Relaxed structures from a DFT study of these cases:
- a 2-atom Cu cluster on fluorinated α-Al2O3(0001), with 15.3 bridging F per nm²
- a single Cu adatom on fluorinated α-Al2O3(0001), with 15.3 bridging F per nm²
- a 3-atom Cu cluster on fluorinated α-Al2O3(0001), with 15.3 bridging F per nm²
- a 4-atom Cu cluster on fluorinated α-Al2O3(0001), with 15.3 bridging F per nm²
- a 5-atom Cu cluster on fluorinated α-Al2O3(0001), with 15.3 bridging F per nm²
- a 6-atom Cu cluster on fluorinated α-Al2O3(0001), with 15.3 bridging F per nm²

They can include metastable forms and reference structures, such as a clean host or a free molecule. Learned potentials proposed many of the starting structures, and made any amorphous part.

A slab (Al42Cu5F42O42, net moment 1 μB), relaxed in r2SCAN+rVV10 with the first 28 atoms held:
131
Lattice="12.5758 0 0 -6.2879 10.891 0 0 0 24.8" pbc="T T F"
F 10.911 0.64 2
F 1.388 1.123 2
F 3.873 1.349 2
F 6.419 2.195 2
F 9.472 2.679 2
F -0.618 2.905 2
F 1.928 3.751 2
F 4.981 4.235 2
F 7.466 4.461 2
F -2.564 5.307 2
F 0.489 5.791 2
F 2.975 6.017 2
F 5.521 6.863 2
F -4.002 7.347 2
F -1.516 7.573 2
F 1.03 8.419 2
F 4.082 8.903 2
F 6.568 9.129 2
F -3.462 9.975 2
F -0.409 10.458 2
F 2.077 10.684 2
Al 5.39 1.037 2.824
Al 0.899 2.593 2.824
Al 8.984 4.149 2.824
Al 4.492 5.705 2.824
Al 0.001 7.261 2.824
Al -4.49 8.817 2.824
Al 3.594 10.373 2.824
Al 2.696 0.519 3.152
Al 10.78 2.075 3.152
Al 6.289 3.63 3.151
Al 1.797 5.186 3.151
Al -2.694 6.742 3.152
Al 5.39 8.298 3.151
Al 0.899 9.854 3.152
O 4.28 0.076 4.065
O 6.779 0.557 4.065
O 9.604 0.924 4.065
O -0.211 1.631 4.065
O 2.287 2.112 4.065
O 5.112 2.48 4.065
O 7.873 3.187 4.065
O 10.372 3.668 4.065
O 0.621 4.035 4.064
O 3.382 4.743 4.064
O 5.88 5.225 4.065
O 8.705 5.591 4.064
O -1.109 6.299 4.064
O 1.389 6.781 4.064
O 4.214 7.147 4.065
O 6.975 7.855 4.064
O -3.102 8.337 4.064
O -0.277 8.704 4.064
O 2.484 9.411 4.065
O 4.982 9.892 4.065
O -4.768 10.259 4.065
Al 0.001 0 4.881
Al 8.086 1.556 4.88
Al 3.594 3.112 4.881
Al -0.897 4.668 4.884
Al 7.187 6.224 4.88
Al 2.695 7.779 4.882
Al -1.795 9.335 4.882
Al 5.39 1.037 5.425
Al 0.899 2.593 5.425
Al 8.985 4.149 5.425
Al 4.492 5.706 5.424
Al 0.001 7.261 5.424
Al -4.491 8.818 5.424
Al 3.594 10.371 5.425
O 8.361 0.111 6.241
O 11.189 0.481 6.241
O 1.113 0.961 6.242
O 3.872 1.669 6.245
O 6.697 2.038 6.244
O 9.194 2.516 6.241
O -0.621 3.224 6.24
O 2.208 3.594 6.24
O 4.705 4.074 6.242
O 7.463 4.779 6.242
O -2.285 5.15 6.239
O 0.214 5.63 6.241
O 2.973 6.337 6.242
O 5.799 6.703 6.245
O 8.298 7.185 6.239
O -1.519 7.895 6.239
O 1.307 8.26 6.242
O 3.807 8.74 6.243
O 6.566 9.448 6.243
O -3.184 9.818 6.242
O -0.685 10.298 6.243
Al 2.695 0.519 7.164
Al 10.78 2.073 7.16
Al 6.286 3.631 7.157
Al 1.797 5.187 7.16
Al -2.692 6.744 7.158
Al 5.39 8.298 7.164
Al 0.898 9.852 7.164
Al 0 0 7.477
Al 8.088 1.551 7.475
Al 3.592 3.112 7.475
Al -0.897 4.668 7.482
Al 7.188 6.225 7.475
Al 2.695 7.779 7.477
Al -1.796 9.335 7.477
F 7.055 0.401 8.31
F 9.602 1.236 8.306
F -0.483 1.471 8.307
F 2.565 1.958 8.314
F 5.108 2.801 8.311
F 7.596 3.022 8.314
F -1.942 3.512 8.293
F 0.624 4.348 8.301
F 3.111 4.583 8.309
F 6.161 5.067 8.313
F 8.706 5.91 8.303
F -1.375 6.148 8.297
F 1.666 6.623 8.31
F 4.211 7.464 8.31
F 6.702 7.691 8.312
F -2.829 8.181 8.308
F -0.282 9.021 8.31
F 2.209 9.248 8.311
F 5.259 9.736 8.31
F -4.773 10.579 8.312
F -2.281 10.806 8.31
Cu 8.249 3.841 10.973
Cu 0.166 3.016 11.316
Cu 10.484 3.416 11.269
Cu -2.89 5.611 11.336
Cu -0.585 5.194 11.478

A slab (Al42Cu5F42O42, net moment 1 μB), relaxed in r2SCAN+rVV10 with the first 28 atoms held:
131
Lattice="12.5758 0 0 -6.2879 10.891 0 0 0 24.8" pbc="T T F"
F 10.911 0.64 2
F 1.388 1.123 2
F 3.873 1.349 2
F 6.419 2.195 2
F 9.472 2.679 2
F -0.618 2.905 2
F 1.928 3.751 2
F 4.981 4.235 2
F 7.466 4.461 2
F -2.564 5.307 2
F 0.489 5.791 2
F 2.975 6.017 2
F 5.521 6.863 2
F -4.002 7.347 2
F -1.516 7.573 2
F 1.03 8.419 2
F 4.082 8.903 2
F 6.568 9.129 2
F -3.462 9.975 2
F -0.409 10.458 2
F 2.077 10.684 2
Al 5.39 1.037 2.824
Al 0.899 2.593 2.824
Al 8.984 4.149 2.824
Al 4.492 5.705 2.824
Al 0.001 7.261 2.824
Al -4.49 8.817 2.824
Al 3.594 10.373 2.824
Al 2.695 0.519 3.152
Al 10.78 2.075 3.152
Al 6.289 3.63 3.152
Al 1.798 5.186 3.152
Al -2.694 6.742 3.151
Al 5.39 8.298 3.151
Al 0.899 9.854 3.152
O 4.279 0.076 4.065
O 6.778 0.556 4.064
O 9.604 0.923 4.065
O -0.211 1.632 4.065
O 2.287 2.112 4.065
O 5.113 2.48 4.064
O 7.873 3.189 4.065
O 10.371 3.669 4.065
O 0.622 4.036 4.065
O 3.381 4.744 4.065
O 5.88 5.224 4.065
O 8.707 5.592 4.065
O -1.11 6.3 4.065
O 1.388 6.78 4.066
O 4.215 7.147 4.065
O 6.975 7.856 4.066
O -3.103 8.335 4.066
O -0.276 8.703 4.065
O 2.483 9.411 4.065
O 4.982 9.891 4.065
O -4.768 10.259 4.066
Al 0.001 0 4.881
Al 8.085 1.556 4.882
Al 3.594 3.112 4.881
Al -0.897 4.667 4.88
Al 7.187 6.223 4.879
Al 2.696 7.78 4.881
Al -1.796 9.336 4.88
Al 5.39 1.037 5.425
Al 0.9 2.593 5.425
Al 8.983 4.148 5.425
Al 4.491 5.705 5.425
Al 0.002 7.261 5.425
Al -4.491 8.817 5.426
Al 3.593 10.373 5.425
O 8.361 0.111 6.24
O 11.191 0.482 6.237
O 1.114 0.961 6.241
O 3.87 1.668 6.241
O 6.697 2.037 6.237
O 9.198 2.516 6.237
O -0.621 3.225 6.238
O 2.206 3.595 6.241
O 4.705 4.073 6.239
O 7.463 4.784 6.24
O -2.287 5.151 6.242
O 0.214 5.629 6.243
O 2.972 6.337 6.242
O 5.798 6.708 6.241
O 8.299 7.184 6.243
O -1.519 7.891 6.241
O 1.308 8.262 6.241
O 3.807 8.741 6.242
O 6.565 9.447 6.242
O -3.184 9.817 6.242
O -0.685 10.294 6.24
Al 2.696 0.519 7.164
Al 10.781 2.074 7.157
Al 6.288 3.629 7.158
Al 1.798 5.186 7.164
Al -2.692 6.744 7.156
Al 5.389 8.3 7.163
Al 0.898 9.854 7.161
Al 0.001 0.002 7.476
Al 8.086 1.555 7.48
Al 3.595 3.111 7.477
Al -0.896 4.666 7.475
Al 7.182 6.224 7.474
Al 2.695 7.78 7.475
Al -1.795 9.336 7.475
F 7.046 0.401 8.302
F 9.608 1.232 8.293
F -0.483 1.471 8.306
F 2.566 1.956 8.31
F 5.111 2.797 8.307
F 7.605 3.035 8.289
F -1.928 3.511 8.303
F 0.617 4.355 8.31
F 3.109 4.581 8.31
F 6.152 5.069 8.307
F 8.7 5.915 8.316
F -1.389 6.132 8.315
F 1.667 6.625 8.311
F 4.209 7.469 8.312
F 6.699 7.691 8.312
F -2.822 8.178 8.311
F -0.282 9.021 8.31
F 2.209 9.248 8.312
F 5.259 9.738 8.311
F -4.772 10.578 8.31
F -2.281 10.803 8.311
Cu 8.99 4.802 10.927
Cu 9.116 2.549 11.334
Cu 9.206 0.257 11.363
Cu 7.045 3.632 11.352
Cu 7.147 1.294 11.463

A slab (Al42Cu5F42O42, net moment 1 μB), relaxed in r2SCAN+rVV10 with the first 28 atoms held:
131
Lattice="12.5758 0 0 -6.2879 10.891 0 0 0 24.8" pbc="T T F"
F 10.911 0.64 2
F 1.388 1.123 2
F 3.873 1.349 2
F 6.419 2.195 2
F 9.472 2.679 2
F -0.618 2.905 2
F 1.928 3.751 2
F 4.981 4.235 2
F 7.466 4.461 2
F -2.564 5.307 2
F 0.489 5.791 2
F 2.975 6.017 2
F 5.521 6.863 2
F -4.002 7.347 2
F -1.516 7.573 2
F 1.03 8.419 2
F 4.082 8.903 2
F 6.568 9.129 2
F -3.462 9.975 2
F -0.409 10.458 2
F 2.077 10.684 2
Al 5.39 1.037 2.824
Al 0.899 2.593 2.824
Al 8.984 4.149 2.824
Al 4.492 5.705 2.824
Al 0.001 7.261 2.824
Al -4.49 8.817 2.824
Al 3.594 10.373 2.824
Al 2.696 0.518 3.153
Al 10.779 2.073 3.152
Al 6.289 3.63 3.152
Al 1.798 5.186 3.151
Al -2.695 6.743 3.152
Al 5.391 8.299 3.152
Al 0.899 9.854 3.153
O 4.28 0.076 4.066
O 6.778 0.556 4.065
O 9.604 0.924 4.065
O -0.212 1.633 4.067
O 2.286 2.113 4.066
O 5.114 2.48 4.065
O 7.873 3.188 4.066
O 10.371 3.667 4.065
O 0.621 4.037 4.065
O 3.382 4.743 4.065
O 5.88 5.224 4.066
O 8.707 5.591 4.065
O -1.108 6.299 4.067
O 1.388 6.778 4.068
O 4.215 7.148 4.063
O 6.975 7.855 4.065
O -3.102 8.335 4.065
O -0.277 8.703 4.066
O 2.483 9.411 4.065
O 4.981 9.892 4.065
O -4.769 10.259 4.066
Al 0 -0.001 4.885
Al 8.084 1.555 4.883
Al 3.595 3.111 4.881
Al -0.899 4.665 4.875
Al 7.188 6.225 4.883
Al 2.697 7.781 4.881
Al -1.797 9.336 4.884
Al 5.39 1.038 5.426
Al 0.898 2.59 5.423
Al 8.98 4.149 5.425
Al 4.499 5.706 5.422
Al 0 7.262 5.427
Al -4.492 8.818 5.426
Al 3.593 10.373 5.426
O 8.362 0.114 6.243
O 11.188 0.481 6.242
O 1.111 0.96 6.24
O 3.869 1.671 6.241
O 6.697 2.039 6.242
O 9.196 2.518 6.241
O -0.62 3.228 6.245
O 2.201 3.597 6.24
O 4.703 4.074 6.242
O 7.463 4.782 6.242
O -2.288 5.153 6.238
O 2.977 6.341 6.233
O 5.799 6.707 6.241
O 8.298 7.186 6.242
O -1.519 7.892 6.244
O 1.307 8.259 6.244
O 3.806 8.742 6.242
O 6.564 9.449 6.242
O -3.184 9.816 6.242
O -0.685 10.296 6.241
O 0.215 5.624 6.253
Al 1.813 5.198 7.131
Al 2.693 0.517 7.163
Al 10.777 2.071 7.162
Al 6.289 3.632 7.165
Al -2.698 6.748 7.166
Al 5.39 8.299 7.165
Al 0.898 9.855 7.166
Al 0.001 -0.001 7.483
Al 8.083 1.557 7.48
Al 3.597 3.109 7.48
Al -0.92 4.67 7.465
Al 7.186 6.225 7.48
Al 2.695 7.783 7.481
Al -1.796 9.339 7.481
F 7.054 0.402 8.31
F 9.6 1.24 8.309
F -0.483 1.477 8.3
F 2.55 1.962 8.299
F 5.11 2.798 8.309
F 7.601 3.028 8.308
F -1.937 3.515 8.304
F 0.611 4.339 8.332
F 3.103 4.59 8.293
F 6.155 5.07 8.309
F 8.703 5.909 8.307
F -1.38 6.136 8.308
F 1.659 6.614 8.296
F 4.209 7.461 8.308
F 6.701 7.694 8.309
F -2.826 8.183 8.31
F -0.281 9.02 8.309
F 2.207 9.248 8.313
F 5.254 9.737 8.309
F -4.77 10.572 8.306
F -2.282 10.811 8.307
Cu 0.911 3.713 10.339
Cu -0.706 2.477 11.572
Cu 2.805 4.124 11.72
Cu 1.608 2.096 11.823
Cu 0.589 4.196 12.543

A slab (Al42Cu5F42O42, net moment 1 μB), relaxed in r2SCAN+rVV10 with the first 28 atoms held:
131
Lattice="12.5758 0 0 -6.2879 10.891 0 0 0 24.8" pbc="T T F"
F 10.911 0.64 2
F 1.388 1.123 2
F 3.873 1.349 2
F 6.419 2.195 2
F 9.472 2.679 2
F -0.618 2.905 2
F 1.928 3.751 2
F 4.981 4.235 2
F 7.466 4.461 2
F -2.564 5.307 2
F 0.489 5.791 2
F 2.975 6.017 2
F 5.521 6.863 2
F -4.002 7.347 2
F -1.516 7.573 2
F 1.03 8.419 2
F 4.082 8.903 2
F 6.568 9.129 2
F -3.462 9.975 2
F -0.409 10.458 2
F 2.077 10.684 2
Al 5.39 1.037 2.824
Al 0.899 2.593 2.824
Al 8.984 4.149 2.824
Al 4.492 5.705 2.824
Al 0.001 7.261 2.824
Al -4.49 8.817 2.824
Al 3.594 10.373 2.824
Al 2.697 0.519 3.152
Al 10.78 2.075 3.151
Al 6.288 3.631 3.152
Al 1.798 5.186 3.152
Al -2.694 6.742 3.152
Al 5.39 8.297 3.152
Al 0.899 9.853 3.153
O 4.28 0.075 4.066
O 6.778 0.556 4.065
O 9.606 0.924 4.068
O -0.212 1.631 4.065
O 2.286 2.111 4.067
O 5.113 2.479 4.066
O 7.872 3.188 4.064
O 10.372 3.668 4.065
O 0.621 4.035 4.065
O 3.382 4.744 4.066
O 5.879 5.224 4.066
O 8.706 5.592 4.066
O -1.11 6.3 4.065
O 1.388 6.779 4.066
O 4.215 7.148 4.066
O 6.975 7.856 4.065
O -3.103 8.335 4.066
O -0.276 8.703 4.066
O 2.484 9.412 4.067
O 4.982 9.893 4.068
O -4.766 10.259 4.065
Al 0.004 0 4.875
Al 8.083 1.557 4.88
Al 3.595 3.112 4.884
Al -0.897 4.669 4.881
Al 7.185 6.224 4.883
Al 2.695 7.778 4.884
Al -1.795 9.335 4.883
Al 5.391 1.036 5.427
Al 0.903 2.594 5.424
Al 8.98 4.155 5.422
Al 4.492 5.704 5.427
Al 0.001 7.26 5.427
Al -4.488 8.814 5.425
Al 3.593 10.371 5.427
O 8.362 0.113 6.242
O 1.111 0.96 6.244
O 3.871 1.669 6.241
O 6.697 2.037 6.242
O 9.19 2.519 6.232
O -0.621 3.22 6.239
O 2.207 3.593 6.241
O 4.706 4.072 6.242
O 7.462 4.781 6.241
O -2.285 5.148 6.242
O 0.214 5.626 6.242
O 2.972 6.336 6.242
O 5.798 6.705 6.241
O 8.298 7.183 6.241
O -1.52 7.891 6.241
O 1.308 8.261 6.242
O 3.808 8.741 6.244
O 6.564 9.445 6.238
O -3.184 9.817 6.241
O -0.683 10.295 6.241
O 11.193 0.486 6.251
Al 10.762 2.083 7.129
Al 2.701 0.517 7.162
Al 6.289 3.63 7.165
Al 1.799 5.184 7.167
Al -2.695 6.742 7.166
Al 5.387 8.293 7.167
Al 0.899 9.852 7.166
Al 8.083 1.553 7.48
Al 3.595 3.113 7.482
Al -0.898 4.673 7.481
Al 7.187 6.223 7.48
Al 2.693 7.777 7.481
Al -1.794 9.333 7.479
Al -6.278 10.872 7.466
F 7.058 0.399 8.312
F 9.613 1.242 8.294
F -0.467 1.475 8.326
F 2.56 1.955 8.303
F 5.111 2.795 8.31
F 7.604 3.025 8.309
F -1.93 3.502 8.293
F 0.616 4.338 8.305
F 3.113 4.584 8.307
F 6.158 5.067 8.31
F 8.702 5.907 8.309
F -1.384 6.139 8.31
F 1.662 6.622 8.309
F 4.209 7.466 8.312
F 6.701 7.694 8.309
F -2.828 8.181 8.308
F -0.28 9.019 8.31
F 2.211 9.249 8.31
F 5.261 9.741 8.311
F -4.77 10.575 8.308
F -2.276 10.806 8.305
Cu -0.157 2.089 10.341
Cu 1.839 1.86 11.606
Cu 10.676 2.886 11.761
Cu 0.325 3.633 11.968
Cu -0.284 1.333 12.497

A slab (Al42Cu5F42O42, net moment 1 μB), relaxed in PBEsol with the first 28 atoms held:
131
Lattice="12.5758 0 0 -6.2879 10.891 0 0 0 24.8" pbc="T T F"
F 10.911 0.64 2
F 1.388 1.123 2
F 3.873 1.349 2
F 6.419 2.195 2
F 9.472 2.679 2
F -0.618 2.905 2
F 1.928 3.751 2
F 4.981 4.235 2
F 7.466 4.461 2
F -2.564 5.307 2
F 0.489 5.791 2
F 2.975 6.017 2
F 5.521 6.863 2
F -4.002 7.347 2
F -1.516 7.573 2
F 1.03 8.419 2
F 4.082 8.903 2
F 6.568 9.129 2
F -3.462 9.975 2
F -0.409 10.458 2
F 2.077 10.684 2
Al 5.39 1.037 2.824
Al 0.899 2.593 2.824
Al 8.984 4.149 2.824
Al 4.492 5.705 2.824
Al 0.001 7.261 2.824
Al -4.49 8.817 2.824
Al 3.594 10.373 2.824
Al 2.696 0.519 3.168
Al 10.78 2.075 3.168
Al 6.289 3.63 3.167
Al 1.797 5.186 3.168
Al -2.694 6.742 3.168
Al 5.39 8.298 3.167
Al 0.899 9.854 3.168
O 4.281 0.076 4.079
O 6.777 0.556 4.08
O 9.605 0.923 4.079
O -0.21 1.633 4.079
O 2.286 2.112 4.079
O 5.113 2.479 4.079
O 7.873 3.189 4.079
O 10.37 3.668 4.08
O 0.622 4.035 4.08
O 3.382 4.745 4.079
O 5.879 5.224 4.079
O 8.707 5.59 4.079
O -1.109 6.3 4.08
O 1.388 6.78 4.079
O 4.216 7.147 4.079
O 6.975 7.857 4.079
O -3.104 8.336 4.078
O -0.276 8.702 4.079
O 2.484 9.412 4.08
O 4.981 9.892 4.079
O -4.767 10.258 4.079
Al 0.001 0 4.904
Al 8.086 1.556 4.904
Al 3.593 3.112 4.903
Al -0.897 4.668 4.908
Al 7.188 6.224 4.903
Al 2.696 7.779 4.904
Al -1.795 9.334 4.904
Al 5.391 1.037 5.439
Al 0.899 2.593 5.439
Al 8.985 4.149 5.439
Al 4.493 5.706 5.438
Al 0.001 7.26 5.439
Al -4.49 8.817 5.438
Al 3.594 10.372 5.439
O 8.36 0.112 6.264
O 11.19 0.483 6.264
O 1.114 0.96 6.265
O 3.869 1.669 6.265
O 6.698 2.039 6.266
O 9.197 2.515 6.264
O -0.621 3.225 6.265
O 2.208 3.595 6.264
O 4.706 4.072 6.264
O 7.463 4.78 6.265
O -2.284 5.151 6.265
O 0.214 5.628 6.265
O 2.971 6.336 6.265
O 5.8 6.706 6.265
O 8.299 7.184 6.264
O -1.521 7.893 6.264
O 1.308 8.262 6.265
O 3.808 8.739 6.265
O 6.565 9.448 6.265
O -3.183 9.819 6.265
O -0.684 10.296 6.265
Al 2.696 0.518 7.189
Al 10.781 2.074 7.192
Al 6.288 3.631 7.187
Al 1.797 5.187 7.19
Al -2.693 6.742 7.19
Al 5.39 8.298 7.191
Al 0.899 9.853 7.19
Al 0.001 -0.001 7.506
Al 8.088 1.553 7.507
Al 3.593 3.112 7.504
Al -0.898 4.667 7.515
Al 7.187 6.224 7.506
Al 2.696 7.779 7.506
Al -1.796 9.336 7.506
F 9.603 1.234 8.348
F -1.934 3.509 8.347
F 0.624 4.351 8.349
F 8.704 5.91 8.349
F -1.38 6.144 8.348
F -2.829 8.182 8.35
F 7.053 0.399 8.35
F -0.482 1.47 8.35
F 2.563 1.957 8.352
F 5.109 2.798 8.351
F 7.6 3.026 8.354
F 3.111 4.582 8.35
F 6.155 5.067 8.351
F 1.666 6.624 8.351
F 4.212 7.464 8.351
F 6.702 7.695 8.35
F -0.28 9.02 8.35
F 2.21 9.25 8.35
F 5.258 9.735 8.35
F -4.77 10.576 8.351
F -2.281 10.807 8.35
Cu 8.163 3.787 11.46
Cu 10.401 3.382 11.697
Cu 0.074 2.999 11.84
Cu -2.991 5.566 11.827
Cu -0.695 5.167 11.994

A slab (Al42Cu5F42O42, net moment 1 μB), relaxed in rev-vdW-DF2 with the first 28 atoms held:
131
Lattice="12.5758 0 0 -6.2879 10.891 0 0 0 24.8" pbc="T T F"
F 10.911 0.64 2
F 1.388 1.123 2
F 3.873 1.349 2
F 6.419 2.195 2
F 9.472 2.679 2
F -0.618 2.905 2
F 1.928 3.751 2
F 4.981 4.235 2
F 7.466 4.461 2
F -2.564 5.307 2
F 0.489 5.791 2
F 2.975 6.017 2
F 5.521 6.863 2
F -4.002 7.347 2
F -1.516 7.573 2
F 1.03 8.419 2
F 4.082 8.903 2
F 6.568 9.129 2
F -3.462 9.975 2
F -0.409 10.458 2
F 2.077 10.684 2
Al 5.39 1.037 2.824
Al 0.899 2.593 2.824
Al 8.984 4.149 2.824
Al 4.492 5.705 2.824
Al 0.001 7.261 2.824
Al -4.49 8.817 2.824
Al 3.594 10.373 2.824
Al 2.696 0.519 3.176
Al 10.78 2.075 3.176
Al 6.289 3.631 3.176
Al 1.797 5.186 3.176
Al -2.693 6.742 3.176
Al 5.39 8.298 3.176
Al 0.899 9.854 3.176
O 4.279 0.076 4.09
O 6.778 0.556 4.09
O 9.605 0.924 4.09
O -0.212 1.632 4.089
O 2.287 2.111 4.09
O 5.113 2.48 4.09
O 7.872 3.188 4.09
O 10.371 3.667 4.089
O 0.623 4.036 4.089
O 3.381 4.744 4.09
O 5.88 5.224 4.09
O 8.707 5.592 4.089
O -1.11 6.3 4.089
O 1.389 6.779 4.09
O 4.216 7.148 4.09
O 6.974 7.856 4.089
O -3.103 8.335 4.09
O -0.275 8.704 4.09
O 2.483 9.412 4.09
O 4.982 9.891 4.09
O -4.767 10.259 4.09
Al 0.001 0 4.918
Al 8.085 1.556 4.917
Al 3.593 3.112 4.917
Al -0.897 4.668 4.92
Al 7.188 6.224 4.917
Al 2.696 7.779 4.918
Al -1.795 9.335 4.918
Al 5.39 1.037 5.457
Al 0.899 2.593 5.457
Al 8.984 4.149 5.457
Al 4.493 5.706 5.456
Al 0.001 7.26 5.457
Al -4.491 8.817 5.457
Al 3.594 10.372 5.457
O 8.359 0.111 6.286
O 11.189 0.484 6.285
O 1.115 0.96 6.287
O 3.869 1.668 6.288
O 6.697 2.04 6.287
O 9.198 2.514 6.284
O -0.622 3.224 6.284
O 2.208 3.596 6.285
O 4.708 4.072 6.286
O 7.461 4.779 6.285
O -2.285 5.153 6.284
O 0.217 5.628 6.285
O 2.97 6.335 6.286
O 5.799 6.708 6.287
O 8.3 7.184 6.284
O -1.522 7.892 6.284
O 1.308 8.263 6.287
O 3.809 8.739 6.287
O 6.563 9.447 6.287
O -3.184 9.82 6.287
O -0.683 10.295 6.287
Al 2.695 0.519 7.216
Al 10.78 2.075 7.213
Al 6.288 3.631 7.21
Al 1.797 5.187 7.214
Al -2.693 6.742 7.212
Al 5.391 8.298 7.217
Al 0.899 9.853 7.217
Al 0 0 7.537
Al 8.088 1.553 7.535
Al 3.594 3.112 7.536
Al -0.897 4.668 7.54
Al 7.188 6.224 7.535
Al 2.695 7.779 7.537
Al -1.796 9.335 7.537
F 7.042 0.405 8.38
F 9.606 1.223 8.377
F -0.472 1.481 8.377
F 2.551 1.962 8.383
F 5.112 2.785 8.381
F 7.611 3.035 8.379
F -1.95 3.517 8.368
F 0.625 4.335 8.373
F 3.12 4.591 8.38
F 6.145 5.072 8.381
F 8.708 5.895 8.374
F -1.368 6.153 8.373
F 1.652 6.628 8.381
F 4.214 7.451 8.381
F 6.713 7.702 8.381
F -2.841 8.185 8.379
F -0.278 9.007 8.381
F 2.22 9.258 8.38
F 5.246 9.74 8.381
F -4.769 10.565 8.382
F -2.271 10.815 8.381
Cu 8.205 3.796 11.393
Cu 0.186 2.985 11.637
Cu 10.478 3.378 11.573
Cu -2.912 5.603 11.68
Cu -0.581 5.191 11.791

A slab (Al42Cu5F42O42, net moment 1 μB), relaxed in PBEsol with the first 28 atoms held:
131
Lattice="12.5758 0 0 -6.2879 10.891 0 0 0 24.8" pbc="T T F"
F 10.911 0.64 2
F 1.388 1.123 2
F 3.873 1.349 2
F 6.419 2.195 2
F 9.472 2.679 2
F -0.618 2.905 2
F 1.928 3.751 2
F 4.981 4.235 2
F 7.466 4.461 2
F -2.564 5.307 2
F 0.489 5.791 2
F 2.975 6.017 2
F 5.521 6.863 2
F -4.002 7.347 2
F -1.516 7.573 2
F 1.03 8.419 2
F 4.082 8.903 2
F 6.568 9.129 2
F -3.462 9.975 2
F -0.409 10.458 2
F 2.077 10.684 2
Al 5.39 1.037 2.824
Al 0.899 2.593 2.824
Al 8.984 4.149 2.824
Al 4.492 5.705 2.824
Al 0.001 7.261 2.824
Al -4.49 8.817 2.824
Al 3.594 10.373 2.824
Al 2.696 0.518 3.168
Al 10.78 2.073 3.167
Al 6.289 3.63 3.167
Al 1.798 5.186 3.167
Al -2.694 6.743 3.168
Al 5.391 8.299 3.167
Al 0.899 9.854 3.168
O 4.28 0.078 4.079
O 6.777 0.556 4.079
O 9.605 0.923 4.079
O -0.212 1.635 4.081
O 2.285 2.114 4.08
O 5.115 2.479 4.079
O 7.874 3.189 4.079
O 10.37 3.666 4.08
O 0.622 4.036 4.081
O 3.382 4.744 4.08
O 5.879 5.224 4.079
O 8.707 5.59 4.079
O -1.107 6.299 4.082
O 1.386 6.777 4.084
O 4.216 7.147 4.077
O 6.976 7.857 4.078
O -3.103 8.335 4.079
O -0.276 8.701 4.079
O 2.483 9.412 4.079
O 4.98 9.892 4.079
O -4.768 10.258 4.079
Al 0 -0.001 4.907
Al 8.085 1.556 4.905
Al 3.596 3.111 4.904
Al -0.899 4.665 4.901
Al 7.188 6.225 4.904
Al 2.697 7.781 4.903
Al -1.796 9.336 4.905
Al 5.39 1.037 5.44
Al 0.898 2.59 5.439
Al 8.98 4.148 5.438
Al 4.498 5.705 5.436
Al 0 7.26 5.442
Al -4.492 8.818 5.439
Al 3.593 10.373 5.439
O 8.359 0.114 6.264
O 11.189 0.482 6.264
O 1.112 0.959 6.263
O 3.867 1.671 6.263
O 6.698 2.04 6.263
O 9.197 2.515 6.263
O -0.62 3.228 6.272
O 2.201 3.597 6.267
O 4.702 4.072 6.265
O 7.461 4.781 6.264
O -2.287 5.154 6.26
O 0.217 5.621 6.282
O 2.976 6.342 6.257
O 5.801 6.708 6.263
O 8.298 7.184 6.263
O -1.521 7.892 6.265
O 1.309 8.261 6.266
O 3.807 8.74 6.264
O 6.563 9.449 6.264
O -3.182 9.817 6.264
O -0.683 10.294 6.263
Al 2.694 0.517 7.191
Al 10.776 2.069 7.192
Al 6.288 3.631 7.192
Al 1.814 5.197 7.167
Al -2.698 6.748 7.192
Al 5.39 8.299 7.192
Al 0.898 9.855 7.192
Al 0.001 0 7.512
Al 8.083 1.556 7.509
Al 3.596 3.108 7.511
Al -0.92 4.67 7.501
Al 7.185 6.224 7.508
Al 2.696 7.784 7.509
Al -1.795 9.338 7.509
F 7.051 0.4 8.349
F 9.599 1.237 8.349
F -0.486 1.475 8.345
F 2.554 1.957 8.344
F 5.112 2.797 8.35
F 7.601 3.03 8.348
F -1.942 3.512 8.345
F 3.102 4.59 8.338
F 6.154 5.068 8.349
F 8.704 5.908 8.347
F -1.384 6.139 8.349
F 1.66 6.616 8.338
F 4.211 7.461 8.348
F 6.701 7.696 8.349
F -2.83 8.183 8.349
F -0.279 9.018 8.349
F 5.254 9.735 8.348
F -4.768 10.57 8.346
F -2.281 10.81 8.348
F 0.606 4.348 8.397
F 2.208 9.251 8.352
Cu 0.834 3.953 10.515
Cu -0.796 2.775 11.795
Cu 2.714 4.398 11.91
Cu 1.51 2.381 12.061
Cu 0.5 4.515 12.708
